Relaxed structures from a DFT study of an N vacancy near the interface of amorphous Al2O3 on amorphous Si3N4

They can include metastable forms and reference structures, such as a clean host or a free molecule. Learned potentials proposed many of the starting structures, and made any amorphous part.

A periodic cell (Al104N143O156Si108, net moment 1 μB), relaxed in HSE06:
511
Lattice="11 11 0 -11 11 0 0 0 22.616" pbc="T T T"
Si 0.88 6.185 0.14
Si -5.119 12.075 0.07
O 0.125 4.723 0.228
N 4.491 4.97 0.231
Si 5.843 12.143 0.224
N 6.619 13.684 0.226
O 0.08 15.698 0.22
Si 0.848 17.174 0.151
N 4.527 15.847 0.283
N -0.268 1.922 0.409
N 0.144 10.223 0.438
N -0.21 12.924 0.415
N 0.108 21.226 0.438
O 0.019 7.512 0.5
O 0.012 18.515 0.507
N 2.319 3.217 0.746
Si -0.85 8.874 0.709
Al -9.009 9.892 0.733
Si -4.983 15.461 0.677
Si -0.875 19.874 0.709
Al 2.033 9.888 0.751
N 2.306 14.225 0.806
Si 6.001 15.199 0.764
Al -2.206 2.368 0.96
Si -7.818 12.721 1.049
O -2.33 11.586 1.089
O 8.6 11.563 1.103
Si 3.198 12.748 1.078
Al -1.965 13.34 1.116
N 2.192 6.039 1.182
N 2.181 17.024 1.183
Si 3.156 4.626 1.256
N -9.042 11.613 1.299
N 2.007 11.604 1.332
Si 3.155 15.624 1.298
Si 3.302 7.32 1.42
N 6.887 9.132 1.366
N -4.085 9.166 1.399
Si 3.286 18.32 1.409
Si 0.294 0.649 1.508
Si 0.352 11.626 1.511
N -2.237 6.056 1.659
N -4.838 11.697 1.726
N -2.172 17.009 1.69
N 6.066 11.574 1.804
N -8.524 8.69 2.013
N 2.479 8.682 2.037
Si -3.46 10.737 1.956
Si 7.494 10.693 1.977
N -4.568 4.679 2.338
N -1.486 8.992 2.258
N -4.554 15.663 2.324
N -1.502 19.977 2.262
N -6.318 7.025 2.393
N 4.688 6.993 2.4
Si 5.858 8.339 2.516
Si -5.155 8.378 2.519
N -6.962 12.859 2.53
Si -2.365 7.508 2.619
N 4.057 12.888 2.555
Si -2.334 18.471 2.625
N -2.171 3.173 2.676
Si -2.854 4.753 2.663
Si -2.835 15.729 2.671
N -2.116 14.158 2.754
N 3.689 4.469 2.943
N -6.177 9.658 3.047
Si -6.02 11.458 2.973
N 3.685 15.501 2.982
N -0.095 0.325 3.14
N 4.836 9.581 3.129
N -0.055 11.32 3.139
Si 4.891 11.397 3.051
Si 5.103 5.446 3.167
Si 5.105 16.48 3.169
N -3.928 7.506 3.342
N 7.093 7.466 3.329
Si -7.817 9.341 3.434
Si 3.196 9.289 3.467
Si -1.289 10.135 3.583
Si 9.69 10.126 3.583
N -2.888 10.812 3.615
N 8.082 10.773 3.629
Si -7.638 13.927 3.698
Si 3.383 13.949 3.724
N -8.209 10.963 3.892
N 2.871 10.96 3.9
N 1.672 2.52 3.958
N 1.695 13.518 3.982
N 0.354 4.952 4.132
N -1.564 7.218 4.062
Si 1.354 11.847 4.058
Si -9.696 11.851 4.061
N 0.362 15.936 4.149
N -1.526 18.213 4.064
Si -2.142 3.113 4.433
N -2.576 4.976 4.445
N -5.362 11.745 4.513
Si -2.119 14.132 4.497
N -2.576 15.973 4.463
N 5.615 11.723 4.55
Si -0.864 5.835 4.696
Si -3.753 6.456 4.702
Si -0.848 16.831 4.709
Si -3.76 17.436 4.705
N -5.294 5.66 4.786
N -5.3 16.636 4.786
Si 0.705 3.587 4.968
Si 7.219 11.439 4.97
Si -3.762 11.458 4.966
Si 0.722 14.58 4.995
N -8.215 8.815 5.099
N 2.759 8.806 5.12
N -0.958 9.515 5.156
N -0.966 20.511 5.159
N -3.302 13.201 5.311
N 7.685 13.195 5.288
N -6.98 13.794 5.328
N 4.037 13.803 5.351
N -0.766 2.805 5.489
N -0.748 13.814 5.535
Si -1.679 7.995 5.608
Si -8.295 10.51 5.577
Si 2.736 10.5 5.597
Si -1.675 18.986 5.603
N 1.179 11.243 5.677
N -9.848 11.265 5.697
Si -6.105 12.394 5.871
Si 4.902 12.4 5.9
N -3.375 7.487 6.001
N -3.375 18.479 5.994
N -0.746 6.702 6.213
N -0.746 17.697 6.226
N -3.778 10.323 6.328
N 7.208 10.312 6.34
Si 5.201 5.529 6.415
Si -0.11 10.425 6.352
Si 5.212 16.54 6.415
Si -0.128 21.425 6.356
N 1.496 3.733 6.504
Si 2.954 7.837 6.483
N 1.515 14.735 6.524
Si 2.966 18.848 6.468
N -7.183 11.288 6.597
N 3.822 11.293 6.624
Si 3.166 3.441 6.68
N -6.361 7.249 6.716
N 4.63 7.238 6.718
Si 3.184 14.452 6.7
Si -3.821 13.905 6.824
Si 7.187 13.91 6.806
N 3.786 4.955 7.043
N 9.737 11.513 7.049
Si -3.819 8.684 7.084
Si 7.18 8.673 7.083
N -1.242 11.515 7.053
N 3.801 15.967 7.055
Si -0.96 2.175 7.163
N 1.848 6.736 7.235
N -4.958 12.641 7.171
N 6.057 12.647 7.183
Si -0.953 13.178 7.194
N 1.857 17.745 7.228
N -4.718 15.384 7.263
N 6.29 15.388 7.254
Si -2.622 10.704 7.535
Si 8.365 10.696 7.541
Si 0.169 6.512 7.574
N 0.458 9.427 7.617
Si 0.18 17.516 7.578
N 0.449 20.426 7.618
N -2.201 9.004 7.65
N 8.791 8.997 7.661
N -2.371 2.89 7.817
N -7.804 8.992 7.83
N 3.196 8.986 7.837
N -2.377 13.878 7.837
Si 0.88 3.928 8.129
N -7.507 13.527 8.114
N 3.504 13.534 8.13
Si 0.891 14.933 8.143
Si 2.939 5.836 8.239
Si -6.438 8.01 8.236
Si 4.561 7.999 8.24
Si -7.469 11.833 8.2
Si 3.533 11.841 8.222
Si 2.945 16.849 8.24
N 0.257 2.384 8.466
N -0.302 5.077 8.467
N 0.264 13.391 8.487
N -0.296 16.078 8.47
N -4.813 8.445 8.558
N 6.186 8.43 8.56
Si -0.83 8.866 8.613
Si -9.17 9.654 8.624
Si 1.834 9.656 8.631
Si -0.834 19.861 8.616
N -8.95 11.323 8.807
N 2.053 11.326 8.822
Si -4.739 12.112 8.809
Si 6.269 12.121 8.822
N -0.323 7.37 8.974
N -3.383 11.048 9.037
N 7.613 11.046 9.046
Si -4.968 15.067 9.033
Si 6.043 15.073 9.026
N -0.309 18.372 8.979
N 2.15 4.598 9.066
N 2.16 15.611 9.076
N 3.825 6.883 9.386
N -6.231 11.478 9.362
N 4.775 11.488 9.375
N 3.831 17.895 9.386
Si -2.704 3.255 9.475
Si -2.718 14.246 9.491
Si 3.262 3.426 9.585
N -3.492 4.822 9.579
N -4.306 13.55 9.562
N 6.708 13.56 9.566
Si 3.27 14.437 9.597
N -3.504 15.811 9.593
Si 1.189 1.536 9.671
Si 1.195 12.541 9.688
Si -0.41 6.032 9.952
N -1.079 9.804 9.962
N -6.337 15.309 10.003
N 4.676 15.317 10.003
Si -0.414 17.033 9.954
N -1.083 20.792 9.969
Si -4.803 8.45 10.293
Si 6.194 8.445 10.295
N 1.61 9.152 10.263
N 1.613 20.156 10.26
Si -2.611 10.338 10.428
Si 8.386 10.332 10.432
N 2.342 2.446 10.625
N 2.346 13.456 10.635
Al -7.924 8.129 10.695
Al 3.072 8.12 10.696
N -1.648 3.078 10.816
O -4.694 6.759 10.842
O 6.298 6.755 10.847
N -6.292 9.114 10.848
N 4.701 9.109 10.842
N -1.656 14.076 10.827
Si -3.33 5.747 10.902
O -1.777 6.181 10.926
Si -6.412 10.859 10.938
Si 4.585 10.854 10.942
Si -3.336 16.747 10.907
O -1.787 17.191 10.917
Si 0.303 21.05 10.949
N 0.275 0.837 10.965
Al 4.568 5.808 11.04
Si 0.304 10.052 10.952
N 0.28 11.841 10.98
Al 4.574 16.818 11.034
O 0.722 5.911 11.068
O 0.711 16.907 11.076
N -3.519 9.059 11.197
N 7.477 9.054 11.203
Si -1.157 1.604 11.559
Si -1.156 12.606 11.569
N -2.343 11.439 11.667
N 8.655 11.439 11.665
O 3.437 6.903 11.943
O -7.735 11.112 11.929
O 3.259 11.115 11.926
O 3.439 17.91 11.939
N -5.318 11.443 12.12
N 5.682 11.432 12.122
Al -8.344 12.764 12.309
Al 2.651 12.765 12.317
Al -1.765 4.012 12.415
O -3.332 4.983 12.438
O -0.018 9.585 12.419
Al -1.773 15.01 12.426
O -3.332 15.987 12.444
O -0.01 20.59 12.421
O 4.964 5.179 12.81
Al 0.949 5.798 12.767
O 4.961 16.181 12.805
Al 0.936 16.799 12.774
Al -3.642 11.313 12.888
Al 7.358 11.306 12.887
Al -3.699 8.471 12.974
Al 7.304 8.463 12.979
O -7.01 13.77 13.095
O 3.991 13.771 13.092
O -1.182 2.329 13.175
O -1.183 13.332 13.186
O -0.426 4.706 13.258
O -0.439 15.712 13.269
O 1.996 4.445 13.364
Al -6.261 10.241 13.381
Al 4.749 10.233 13.387
Al -5.652 12.756 13.44
Al 5.347 12.751 13.431
O 1.983 15.444 13.362
O -4.832 7.245 13.476
Al 4.307 7.247 13.474
O 6.17 7.24 13.482
Al -6.695 7.254 13.47
O 1.431 1.703 13.706
O 1.129 7.194 13.705
Al -1.068 9.727 13.711
O 1.426 12.71 13.717
O 1.13 18.19 13.716
Al -1.064 20.72 13.711
Al -4.507 5.494 13.816
O -2.123 8.27 13.798
Al -4.506 16.491 13.829
O -2.122 19.265 13.809
Al 0.634 3.362 13.915
O -7.065 8.861 13.909
O 3.936 8.856 13.906
O 6.62 9.85 13.894
O -4.382 9.856 13.89
O -3.917 12.781 13.923
O 7.081 12.775 13.921
Al 0.62 14.366 13.928
Al 3.679 15.409 13.941
Al 3.692 4.405 13.958
O 8.744 10.905 14.246
O -2.257 10.912 14.25
O -6.516 11.58 14.483
O 4.479 11.58 14.476
O 3.816 6.17 14.785
Al -2.206 12.716 14.849
Al 8.802 12.707 14.834
O 3.811 17.171 14.777
O 0.272 9.862 14.886
O 0.273 20.857 14.888
Al 0.875 8.195 15.017
Al -10.005 11.531 15.046
Al 0.875 19.193 15.026
O -3.136 5.965 15.08
Al 0.988 11.536 15.053
O -3.136 16.963 15.092
O -5.048 15.271 15.153
O 5.956 15.283 15.152
Al -2.184 7.418 15.391
Al -2.189 18.418 15.407
O -2.252 3.415 15.489
O -2.258 14.42 15.518
Al -3.535 10.264 15.557
Al 7.473 10.259 15.559
O -0.501 1.251 15.706
O 0.556 3.551 15.69
O 3.4 3.691 15.687
O -0.505 12.264 15.719
O 0.541 14.575 15.702
O 3.383 14.689 15.667
O -0.478 7.388 15.955
O -0.478 18.387 15.964
O -8.67 11.122 16.106
O 2.329 11.129 16.105
Al -3.531 4.565 16.181
Al 3.088 6.757 16.243
O 2.189 8.276 16.189
Al -6.749 11.252 16.2
Al 4.254 11.257 16.191
Al -3.552 15.568 16.202
Al 3.101 17.768 16.238
O 2.192 19.28 16.198
O -2.896 8.765 16.32
O 8.102 8.767 16.338
O 6.032 10.692 16.44
O -2.847 11.861 16.427
O 8.166 11.861 16.423
O -4.975 10.678 16.453
Al -6.039 14.463 16.543
Al 4.949 14.463 16.502
Al -0.931 3.555 16.648
O 1.735 5.678 16.579
O 1.757 16.692 16.619
Al 1.971 3.93 16.692
Al -0.941 14.559 16.686
Al 1.966 14.938 16.693
O -6.128 12.751 16.893
O 4.88 12.759 16.878
Al 0.156 6.286 17.188
Al 0.163 17.287 17.191
O -1.215 5.168 17.337
Al -8.682 9.716 17.27
Al 2.326 9.714 17.253
Al -4.391 12.299 17.297
Al 6.618 12.303 17.283
Al -1.098 11.808 17.364
Al 9.909 11.794 17.354
O -4.207 14.184 17.37
O 6.815 14.186 17.352
O -1.202 16.177 17.369
O -4.263 16.668 17.535
O -4.198 5.663 17.561
O -7.028 10.101 17.587
O 3.982 10.093 17.56
O 4.155 17.817 17.641
O 4.124 6.813 17.66
O -1.408 2.474 17.968
O -1.426 10.178 18.035
O -1.446 13.47 17.999
O 9.553 10.183 18.062
O -6.446 15.141 18.143
O 4.549 15.154 18.093
Al -5.152 6.959 18.22
Al 5.828 6.971 18.221
Al -2.772 8.927 18.2
Al 8.198 8.947 18.235
O 0.482 0.79 18.349
O 1.494 3.415 18.313
O -4.631 8.589 18.288
O 6.351 8.606 18.3
O 1.468 14.425 18.308
O 0.478 11.802 18.354
O 1.341 9.261 18.592
Al -5.579 10.082 18.614
Al 5.412 10.108 18.611
O 1.325 20.249 18.601
Al 6.305 15.321 18.744
O 0.83 6.425 18.798
O -1.987 7.411 18.782
O -4.288 11.368 18.843
O 6.712 11.382 18.831
Al -4.688 15.336 18.805
O 0.751 17.418 18.831
O -2.044 18.432 18.837
Al 3.65 6.21 19.303
Al -0.024 10.275 19.264
Al 3.659 17.208 19.276
Al -0.032 21.276 19.287
Al 1.466 1.901 19.412
Al -1.822 5.746 19.36
Al 1.459 12.92 19.407
Al -1.782 16.745 19.367
Al -1.794 3.138 19.526
Al -1.911 14.164 19.541
O -3.072 15.514 19.501
O -3.09 4.453 19.597
O -7.748 12.779 19.702
O 3.25 12.808 19.677
Al -6.995 14.359 19.685
Al 4.011 14.376 19.653
O -0.661 4.458 19.763
O -5.634 6.141 19.821
O 5.363 6.169 19.838
Al 1.275 7.81 19.849
O -0.68 15.4 19.83
Al 1.094 4.795 19.913
Al 1.076 15.788 19.927
Al 1.254 18.802 19.867
O 2.933 4.783 19.991
O 3.082 7.719 20.004
O -2.949 9.393 20.018
O 2.93 15.791 19.959
O 3.068 18.696 19.983
O 8.003 9.44 20.092
O -6.492 10.134 20.143
O 4.478 10.219 20.117
O 5.694 14.424 20.195
Al -3.083 11.216 20.286
Al 7.897 11.286 20.292
O -5.31 14.398 20.252
O -0.123 8.774 20.399
O -1.207 11.232 20.449
O 9.785 11.261 20.447
O -2.911 13.045 20.438
O 8.109 13.081 20.369
O -0.149 19.771 20.41
Al -1.765 8.157 20.579
Al -1.795 19.147 20.607
O -9.613 11.506 20.685
O 1.395 11.549 20.695
O 1.029 3.122 20.907
Al -7.696 11.314 20.941
Al 3.317 11.39 20.946
O 1.092 14.141 20.929
O 1.128 6.303 21.148
O -1.925 6.436 21.068
Al 4.076 8.771 21.144
O -1.877 17.405 21.097
Al -6.913 8.681 21.162
Al 7.218 14.407 21.224
O 1.128 17.287 21.166
O 5.851 8.213 21.392
O -5.087 8.045 21.477
Al -4.065 13.926 21.519
Al -0.072 0.51 21.698
O -4.226 10.877 21.74
Al -0.061 11.496 21.692
Al 5.301 6.487 21.817
O 6.75 11.078 21.787
Al -5.687 6.316 21.851
O -8.156 9.738 21.859
O 2.859 9.815 21.866
O -4.167 5.258 22.209
Al -3.929 9.148 22.205
Al 7.05 9.26 22.158
O -2.211 3.74 22.279
O -2.116 8.753 22.271
O -2.145 19.752 22.282
N -6.812 12.133 22.395
N 4.199 12.23 22.393
O -4.183 16.68 22.36
Al -2.294 5.49 22.52
O -7.098 7.44 22.485
O 3.91 7.544 22.511
Al -2.378 16.492 22.538
Si 0.8 3.24 22.565
Si 0.842 14.252 22.566
O -2.565 14.643 22.561
